Relaxed point defects in Hf2N (P42/mnm)

Each is one defect in a periodic cell, named by the atoms that it adds and removes. Nearby atoms may have rearranged, and its site needn't be the most stable one. Unless it was free, the lattice is the bulk crystal's, which may come from another functional.

In in place of one Hf atom (Hf31InN16), relaxed in r2SCAN:
48
Lattice="5.3247 5.3247 -6.4992 5.3247 -5.3247 -6.4992 -5.3247 -5.3247 -6.4992" pbc="T T T"
Hf 4.293 -4.166 -17.893
Hf 3.731 -6.82 -16.305
Hf 4.296 -4.176 -14.638
N 2.656 -2.682 -14.622
N 7.985 -2.662 -14.627
Hf 3.73 -6.846 -12.997
Hf 1.632 -3.826 -12.996
Hf 8.982 -1.579 -12.997
Hf 3.709 -1.547 -12.996
N 10.514 -0.126 -12.996
Hf 1.068 -6.48 -11.37
Hf -1.044 -4.214 -11.38
Hf 4.296 -4.176 -11.355
N 2.656 -2.682 -11.371
N 7.985 -2.662 -11.366
Hf 1.056 -1.136 -11.389
Hf 6.349 -1.129 -11.384
Hf 4.271 1.151 -11.353
N 0.004 -5.324 -9.752
N 0.03 0.029 -9.769
Hf -1.61 -6.859 -9.747
Hf 3.731 -6.82 -9.688
Hf 1.62 -3.795 -9.746
Hf 3.715 -1.534 -9.747
N 5.329 0.001 -9.742
Hf 1.637 1.546 -9.75
Hf 6.945 1.53 -9.748
N -2.532 -2.533 -8.223
Hf 1.025 -6.454 -8.11
Hf -1.054 -4.173 -8.141
Hf 4.293 -4.166 -8.1
N 2.648 -2.668 -8.123
Hf 6.393 -1.155 -8.124
Hf 1.071 -1.11 -8.137
Hf 4.281 1.111 -8.114
N -0.047 -5.317 -6.497
In -3.718 -3.897 -6.498
Hf 1.577 -3.768 -6.497
Hf 3.691 -1.525 -6.497
N 0.008 0.008 -6.497
N 5.324 -0.035 -6.497
Hf 1.607 1.531 -6.497
N 2.648 -2.668 -4.871
Hf 1.071 -1.11 -4.857
N -2.532 -2.533 -4.771
N 0.03 0.028 -3.226
Hf 1.637 1.546 -3.245
Hf 1.056 -1.136 -1.605

In in place of one N atom (Hf32InN15), relaxed in r2SCAN:
48
Lattice="5.3247 5.3247 -6.4992 5.3247 -5.3247 -6.4992 -5.3247 -5.3247 -6.4992" pbc="T T T"
Hf 4.296 -4.041 -17.612
Hf 3.621 -6.761 -16.263
N 2.706 -7.927 -14.692
N 7.947 -2.687 -14.682
Hf 4.318 -4.115 -14.599
N 2.674 -2.658 -14.597
Hf 3.707 -6.734 -12.997
N 5.332 -5.303 -12.997
Hf 1.613 -3.786 -12.997
Hf 8.783 -1.67 -12.996
Hf 3.556 -1.381 -12.997
In 0.186 -0.09 -12.997
Hf 1.033 -6.442 -11.382
Hf -1.035 -4.185 -11.382
Hf 4.318 -4.115 -11.394
N 2.674 -2.658 -11.396
Hf 6.261 -1.211 -11.396
Hf 4.389 1.239 -11.388
N 2.706 -7.927 -11.301
N 7.947 -2.687 -11.311
Hf 1.011 -1.384 -10.984
N 5.323 -5.326 -9.873
Hf -1.649 -6.803 -9.758
N 5.318 0.008 -9.76
Hf 7.006 1.444 -9.764
Hf 1.683 1.454 -9.766
Hf 3.621 -6.76 -9.73
N -0.006 -5.317 -9.734
Hf 1.681 -3.88 -9.73
Hf 3.675 -1.478 -9.736
N -0.002 -0.001 -9.621
Hf 4.296 -4.04 -8.381
Hf 0.936 -6.535 -8.098
Hf -0.936 -4.086 -8.106
N 2.673 -2.673 -8.084
Hf 1.036 -1.193 -8.073
Hf 6.357 -1.117 -8.112
Hf 4.29 1.14 -8.112
N -0.015 -5.317 -6.497
Hf 1.733 -3.907 -6.497
Hf -3.452 -3.535 -6.497
Hf 3.728 -1.539 -6.497
N 5.324 0.015 -6.497
Hf 1.627 1.461 -6.497
N 2.673 -2.673 -4.91
Hf 1.036 -1.193 -4.921
Hf 1.683 1.454 -3.228
Hf 1.011 -1.384 -2.011
